Relaxed structures from a DFT study of an O vacancy near the interface of amorphous Al2O3 on amorphous In3GaZn2O8

They can include metastable forms and reference structures, such as a clean host or a free molecule. Learned potentials proposed many of the starting structures, and made any amorphous part.

A periodic cell (Al104Ga20In60O315Zn40, charge +2), relaxed in HSE06:
539
Lattice="11 11 0 -11 11 0 0 0 26.1985" pbc="T T T"
O 7.529 9.435 0.235
O -3.459 9.472 0.238
O 0.34 10.048 0.186
O 0.331 21.046 0.211
In -2.798 3.517 0.431
In -2.756 14.508 0.412
O -5.478 7.198 0.602
O 5.52 7.155 0.57
In 2.584 3.748 0.65
In 2.595 14.743 0.653
Zn -4.083 11.231 0.786
Zn 6.939 11.2 0.8
Zn -7.39 11.334 0.773
Zn 3.59 11.332 0.758
O -1.745 5.145 1.021
Ga -5.255 5.326 1.035
O -1.763 16.163 1.018
Ga -5.262 16.282 1.036
In 3.465 7.455 1.072
O 1.322 7.701 1.108
In -1.615 9.085 1.069
O 6.003 14.149 1.116
O -5.003 14.206 1.144
In 3.457 18.466 1.1
O 1.304 18.692 1.142
In -1.63 20.066 1.091
O 3.869 5.215 1.411
In 0.111 6 1.415
O 3.882 16.214 1.406
In 0.108 16.981 1.442
Zn 0.048 2.427 1.608
Zn 0.077 13.398 1.622
O -1.822 2.242 1.707
O -7.729 9.666 1.749
O 3.277 9.664 1.728
O -1.796 13.248 1.713
Zn 1.339 9.693 1.937
O -7.689 13.035 1.912
O 3.314 13.024 1.907
Zn -9.667 9.701 1.951
O 1.048 3.982 2.261
O 1.064 14.963 2.282
O -1.515 7.478 2.389
O -5.136 11.134 2.423
O 5.88 11.116 2.433
O -1.528 18.469 2.416
O -2.121 10.486 2.578
O 8.861 10.483 2.576
O -10.137 11.793 2.557
O 0.89 11.776 2.573
O -4.459 5.661 2.74
Zn -2.516 5.722 2.718
O -4.475 16.675 2.747
Zn -2.535 16.716 2.723
In -5.635 13.131 2.777
In 5.371 13.114 2.778
O -7.075 7.252 3.149
O 3.925 7.27 3.129
Zn 4.15 5.181 3.41
Zn 4.136 16.165 3.409
Zn -2.107 2.701 3.545
Ga -0.653 11.073 3.502
Ga 10.336 11.078 3.491
Ga -8.646 12.523 3.454
Ga 2.373 12.523 3.473
Zn -2.101 13.702 3.543
O 0.593 6.502 3.61
In -6.731 9.434 3.58
O 0.27 9.425 3.628
In 4.281 9.442 3.559
O 0.588 17.487 3.622
O 0.258 20.432 3.633
O -3.822 12.957 3.944
O -1.545 4.489 4.025
O 7.172 12.959 3.957
O -1.544 15.491 4.021
Ga -0.779 7.731 4.102
In -3.731 10.695 4.141
Ga -0.784 18.719 4.123
O -4.849 8.925 4.176
O 6.146 8.932 4.206
In 7.275 10.691 4.162
O -6.258 14.509 4.19
O 4.749 14.504 4.182
In 0.665 4.44 4.312
Zn 2.344 7.099 4.292
O -7.474 11.338 4.285
O 3.58 11.357 4.284
In 0.668 15.421 4.324
Zn 2.335 18.091 4.307
O -0.974 1.451 4.617
In -4.567 6.901 4.577
In 6.447 6.91 4.593
O -0.934 12.47 4.612
O 2.686 5.264 4.827
O 2.687 16.259 4.838
O 1.779 2.575 4.853
O 1.802 13.566 4.882
O -2.45 7.136 4.983
O -2.446 18.131 5.013
O -8.03 8.688 5.237
O 2.972 8.7 5.224
Zn 1.204 9.466 5.381
Zn 1.204 20.47 5.375
O 8.823 10.149 5.612
O -2.168 10.168 5.579
In -4.655 13.88 5.613
In 6.342 13.902 5.619
O -4.131 5.008 5.69
O -4.136 15.993 5.681
O -0.164 8.105 5.892
O -0.141 19.086 5.895
Zn -6.657 11.5 6.036
O -4.64 11.477 5.986
Zn 4.377 11.523 6.046
O 6.407 11.509 6.026
In -2.027 15.994 6.047
In -2.023 4.995 6.054
In 3.158 3.842 6.165
In 3.162 14.868 6.199
O 0.119 4.864 6.295
O -5.789 6.972 6.296
O 5.2 6.968 6.295
O 0.12 15.834 6.302
Zn 1.181 1.551 6.464
In -1.824 12.039 6.474
In 9.111 12.032 6.486
Zn 1.204 12.575 6.511
O -6.438 13.38 6.607
O 4.565 13.403 6.629
O -2.845 13.946 6.742
O -2.869 2.968 6.782
In -2.136 8.406 6.804
O -9.78 10.636 6.86
O 1.22 10.647 6.853
In -2.101 19.405 6.862
Zn 0.392 6.591 7.06
In -7.09 8.27 7.141
In 3.917 8.297 7.121
Zn 0.396 17.564 7.062
Zn -5.119 5.487 7.332
Zn -5.138 16.467 7.306
O -0.387 1.979 7.432
O -0.35 12.925 7.536
O -1.642 6.443 7.635
O -6.68 10.313 7.627
O 4.342 10.327 7.625
O -1.637 17.414 7.635
O 2.153 2.785 7.695
O 2.16 13.831 7.734
O 1.797 7.796 7.857
O 1.817 18.748 7.87
O -3.79 8.766 8.005
O 7.197 8.766 8.014
In -4.553 10.774 8.007
In 6.463 10.78 8.041
O 4.185 4.697 8.08
O 4.204 15.725 8.111
Ga 0.951 9.496 8.224
Ga 0.954 20.452 8.205
O -2.63 11.567 8.386
O 8.379 11.586 8.453
In -6.978 13.536 8.682
In 4.033 13.568 8.717
O -0.796 9.218 8.849
In -3.198 13.759 8.838
O -0.786 20.109 8.76
O -4.142 4.843 8.948
O -5.035 12.726 8.949
In 7.791 13.81 8.88
O -4.155 15.808 8.914
In 0.366 2.963 9.005
O 5.97 12.731 8.972
In 0.409 14.022 9.06
Zn -2.339 5.634 9.249
O 4.362 8.078 9.241
Zn -2.351 16.594 9.234
O -6.613 8.057 9.253
O -1.497 3.883 9.732
O -1.523 14.84 9.667
Zn 2.34 7.56 9.788
O -9.149 9.662 9.821
O 1.843 9.703 9.835
Zn 2.294 18.52 9.82
In -4.424 8.19 9.904
In 6.558 8.169 9.901
In -7.027 10.139 9.872
In 3.969 10.159 9.879
In 4.869 5.187 10.028
O -7.741 12.116 10.037
O 3.262 12.123 10.028
In -1.695 11.052 10.149
In 4.838 16.241 10.078
O -4.926 10.214 10.181
O 6.079 10.193 10.223
O 1.771 3.661 10.322
In 9.226 11.162 10.278
Ga -0.845 19.071 10.323
O -0.13 1.349 10.358
O -2.468 7.221 10.433
Ga -0.82 8.078 10.362
O -0.163 12.383 10.424
O 1.806 14.766 10.386
O -2.489 18.199 10.4
O 0.571 6.934 10.568
O 0.54 17.945 10.649
Zn -9.516 11.405 10.665
Zn 1.496 11.461 10.694
O -6.386 14.266 10.721
O 4.623 14.295 10.743
O -2.999 12.661 10.877
O 7.997 12.804 10.931
O 3.224 6.293 11.016
Zn -4.993 12.721 10.976
Zn 5.988 12.739 10.978
O 6.008 6.505 11.134
O 3.228 17.349 11.082
O -4.979 6.558 11.168
Ga -8.029 13.686 11.492
O -1.175 20.536 11.519
In 1.427 5.266 11.607
O -1.091 9.511 11.576
Ga 2.97 13.78 11.553
In -1.622 13.906 11.755
In 1.44 16.344 11.832
In -1.677 3.12 11.869
O 3.697 9.514 12.027
O -7.277 9.616 12.05
Zn -3.126 17.364 12.104
Zn -3.136 6.421 12.167
In 4.455 7.463 12.282
In -6.508 7.565 12.294
O -8.928 12.267 12.329
O 2.077 12.335 12.339
O -0.14 15.055 12.457
O -2.99 15.485 12.545
O -0.18 4.384 12.593
O -3.04 4.561 12.647
O 2.759 4.056 12.736
O 6.205 8.53 12.696
O -4.785 8.662 12.719
O 5.355 12.22 12.714
Zn 5.486 10.325 12.798
O -5.637 12.392 12.783
O 2.882 15.102 12.841
Zn -5.52 10.462 12.875
O -0.986 1.529 13.279
Ga -1.068 8.912 13.349
Ga -1.092 19.952 13.293
O -0.98 12.465 13.373
O -2.347 7.582 13.55
O -2.306 18.555 13.485
Ga 0.827 1.416 13.62
In 2.451 9.385 13.69
In -8.557 9.47 13.671
Ga 0.85 12.418 13.66
O 0.611 19.382 13.724
O 0.616 8.215 13.799
O 0.984 16.675 14.039
O 3.409 18.562 14.015
O 3.455 7.544 14.054
Ga 5.852 13.109 14.207
O 5.662 14.939 14.24
Al 0.065 15.223 14.174
Al -3.483 4.225 14.319
Al 0.018 4.253 14.323
Ga -5.144 13.263 14.303
Al -3.089 15.247 14.252
Zn 3.831 15.56 14.341
Zn 3.423 4.341 14.407
In 7.104 8.44 14.548
O 7.662 13.427 14.518
O -5.578 15.084 14.544
In -3.91 8.562 14.605
O -9.741 10.923 14.592
O 1.315 10.883 14.569
O -3.332 13.534 14.563
O 6.288 10.348 14.704
O -4.712 10.493 14.723
O 0.923 2.821 14.778
O 1.183 5.458 14.809
O -1.587 9.927 14.835
O 9.38 9.929 14.814
O 0.974 13.864 14.784
Al 0.768 18.103 14.944
O -1.552 4.494 15.119
O -1.456 15.559 15.058
Al 0.746 7.111 15.181
In -1.889 12.088 15.232
In 9.121 12.096 15.185
O -3.657 16.683 15.202
O -3.739 5.681 15.414
O 3.855 5.763 15.833
O -7.977 9.394 15.752
O 3.106 9.396 15.759
Al -5.382 16.483 15.792
Al -7.382 7.65 15.868
Al 3.623 7.612 15.938
O 5.204 12.592 15.921
O 4.014 16.773 15.916
O -0.775 18.275 15.85
Al -2.07 5.964 16.031
O -0.851 7.263 15.954
O 5.686 7.436 16.048
O -5.417 7.686 15.957
O -5.732 12.683 16.007
Al -2.054 17.058 15.966
O 1.906 17.912 16.24
O 2.93 3.529 16.307
Al -1.293 8.988 16.349
Al -9.227 10.518 16.287
Al 1.815 10.507 16.282
Al -4.904 11.111 16.329
Al 6.102 11.091 16.256
Al -1.245 19.964 16.294
Al -5.268 5.857 16.414
O 2.953 14.546 16.362
O 1.895 7.105 16.491
Al 1.178 2.593 16.558
Al 2.156 5.236 16.572
O 8.078 8.328 16.598
O -2.984 8.504 16.634
Al 1.21 13.654 16.567
O -0.662 2.011 16.695
O -0.642 13.092 16.685
Al 2.342 16.22 16.721
O -3.189 11.375 16.784
O 7.793 11.367 16.762
O 0.259 9.729 16.941
O -8.897 12.132 16.86
O 2.023 12.127 16.894
Al 4.487 13.877 16.983
Al -6.499 13.997 16.985
O 0.571 15.352 17.048
O 0.242 20.731 16.965
O 0.534 4.239 17.11
O 5.681 15.185 17.249
O -5.27 15.389 17.279
Al -1.262 3.563 17.394
Al 6.492 8.379 17.385
O -5.578 9.881 17.411
O 5.461 9.857 17.362
Al -1.238 14.626 17.377
Al -4.527 8.297 17.499
O -2.295 16.205 17.505
O -2.142 5.162 17.608
O -2.967 13.825 17.757
O 7.994 13.898 17.776
O 3.917 7.734 17.898
O -7.189 7.773 17.888
O -4.425 6.417 17.977
Al -3.783 4.461 18.126
O 2.565 10.247 18.232
Al -3.739 15.305 18.166
Al 4.047 9.393 18.332
O -8.495 10.292 18.286
Al -3.094 12.191 18.34
Al 7.884 12.251 18.289
O 2.448 5.272 18.359
Al -6.982 9.428 18.371
O 4.152 13.034 18.476
O -6.782 13.15 18.48
O 2.449 16.342 18.477
Al 0.795 9.627 18.677
Al 2.487 12.131 18.727
Al -8.384 12.191 18.666
Al 0.772 20.598 18.705
O 1.367 2.489 18.794
Al 2.613 6.941 18.818
O 1.379 13.608 18.779
Al 1.035 4.352 19.05
Al 2.677 17.986 18.984
O 6.786 8.483 19.118
O 6.409 11.649 19.081
Al 0.996 15.421 19.084
O -0.843 3.476 19.2
O 1.279 8.015 19.172
O -4.239 8.563 19.25
O -4.56 11.623 19.152
O -0.859 14.52 19.174
O 1.286 19.002 19.216
O -0.893 9.112 19.264
O -0.938 20.028 19.264
O -0.007 5.759 19.439
O -1.69 11.888 19.363
O 9.233 11.93 19.362
O -0.138 16.791 19.404
O 0.777 11.237 19.541
Al -0.153 12.877 19.528
Al -0.176 1.838 19.568
Al -3.845 6.833 19.697
O -10.484 11.093 19.683
O -3.564 4.733 19.881
Al -1.618 5.049 19.924
Al -0.39 7.444 19.892
O -3.501 15.604 19.873
O -2.132 6.82 20.012
Al -5.933 12.562 19.978
Al 5.019 12.569 19.982
Al -1.685 16.051 20.033
Al -0.384 18.447 19.974
O 4.564 9.35 20.117
Al 6.362 10.113 20.101
O -6.528 9.38 20.153
Al 9.55 10.404 20.225
Al -4.676 10.005 20.304
Al -1.563 10.362 20.267
O -7.657 11.892 20.344
O -2.152 17.839 20.334
O 3.322 11.869 20.415
O 3.332 6.771 20.46
Al 7.244 7.392 20.453
O 3.4 17.794 20.574
O 5.843 6.333 20.722
O 1.781 4.291 20.858
O -5.107 6.408 20.888
O 7.951 10.133 20.916
O 1.739 15.381 20.915
O -5.117 13.83 20.978
O 5.878 13.811 20.997
O -3.073 10.241 21.063
Al 4.714 7.702 21.173
O 0.401 1.902 21.295
Al -6.213 7.788 21.313
O 5.572 11.308 21.326
O 0.419 12.921 21.257
Al -4.873 15.62 21.256
Al 6.099 15.642 21.327
O -5.471 11.385 21.38
O 2.038 9.809 21.515
Al 3.758 10.449 21.472
Al -7.264 10.513 21.477
Al 0.931 11.206 21.452
O -1.21 4.657 21.611
Al 2.885 5.484 21.569
O 0.072 7.447 21.611
O -8.98 9.863 21.581
Al -10.155 11.184 21.556
O -0.613 10.422 21.722
O -1.161 15.604 21.657
Al 2.904 16.516 21.669
O 0.154 18.42 21.656
O 6.426 8.442 21.771
O 10.284 10.422 21.826
O -4.87 8.816 21.955
Al 1.328 3.112 22.084
Al 1.324 14.121 22.088
O 4.307 4.581 22.156
O 4.32 15.568 22.201
Al 1.626 8.163 22.339
Al 6.501 12.645 22.323
Al -4.519 12.686 22.32
Al 1.673 19.172 22.425
Al 0.054 5.777 22.491
O 3.683 8.317 22.506
O -7.419 8.303 22.592
Al 7.56 9.579 22.562
Al 0.104 16.745 22.556
O 1.858 6.338 22.733
Al -3.492 9.603 22.652
O -2.866 13.315 22.708
O 8.149 13.292 22.711
O -3.869 4.855 22.844
O -3.847 15.892 22.781
O 1.873 17.316 22.853
Al -2.21 4.153 22.979
O -8.283 13.438 23.005
O 2.728 13.424 22.984
Al -2.209 15.115 22.997
O 0.603 4.087 23.318
O 3.951 10.919 23.258
O -7.064 10.95 23.283
Al -0.591 10.006 23.416
O 6.926 11.009 23.445
O 0.997 11.417 23.4
O 0.627 15.052 23.363
O -2.067 8.922 23.453
O -4.024 11.103 23.549
O -10.026 11.442 23.464
Al -6.894 14.428 23.495
Al 4.119 14.383 23.506
O -2.095 19.879 23.473
Al -0.638 20.975 23.502
O -1.254 5.899 23.734
O 5.546 13.343 23.683
O -5.452 13.411 23.679
O 0.704 8.807 23.829
Al 2.623 11.866 23.85
O -1.232 16.877 23.761
Al -8.386 11.889 23.89
O 0.69 19.815 23.878
O 4.936 6.394 24.043
O -6.047 6.45 24.067
Al -4.5 5.782 24.239
Al -6.909 7.916 24.219
Al 4.098 7.873 24.161
Al -4.513 16.739 24.213
Al -5.636 10.822 24.335
Al 5.372 10.775 24.319
Al -2.458 12.538 24.27
Al 8.632 12.627 24.295
Al -1.809 7.398 24.395
Al -1.816 18.358 24.424
O -1.185 11.33 24.548
O -1.666 3.383 24.598
O 9.794 11.325 24.605
O -1.673 14.356 24.612
O 5.362 9.058 24.729
O -3.504 7.147 24.817
O -5.669 9.119 24.805
O -3.507 18.079 24.827
Al 0.072 3.844 24.963
Al 0.062 14.813 24.988
O 2.78 8.039 25.299
Al 0.517 11.581 25.347
O -7.023 14.396 25.285
O 3.996 14.355 25.291
Al 0.516 0.587 25.376
O 2.768 19.051 25.354
O 2.336 11.597 25.522
O -4.416 4.668 25.609
Al 0.979 8.397 25.594
O -8.671 11.616 25.564
O -3.559 12.792 25.647
O 7.447 12.782 25.611
Al 5.658 13.522 25.582
Al -5.334 13.609 25.575
O -4.444 15.586 25.552
Al 0.967 19.395 25.635
O 0.423 2.316 25.844
O -0.785 7.78 25.767
Al -4.502 8.236 25.809
Al 6.501 8.195 25.787
O 5.18 11.707 25.816
O -5.835 11.778 25.819
O -0.8 18.777 25.789
O 0.437 13.291 25.859
O 1.021 4.932 25.965
O 1.009 15.907 25.994
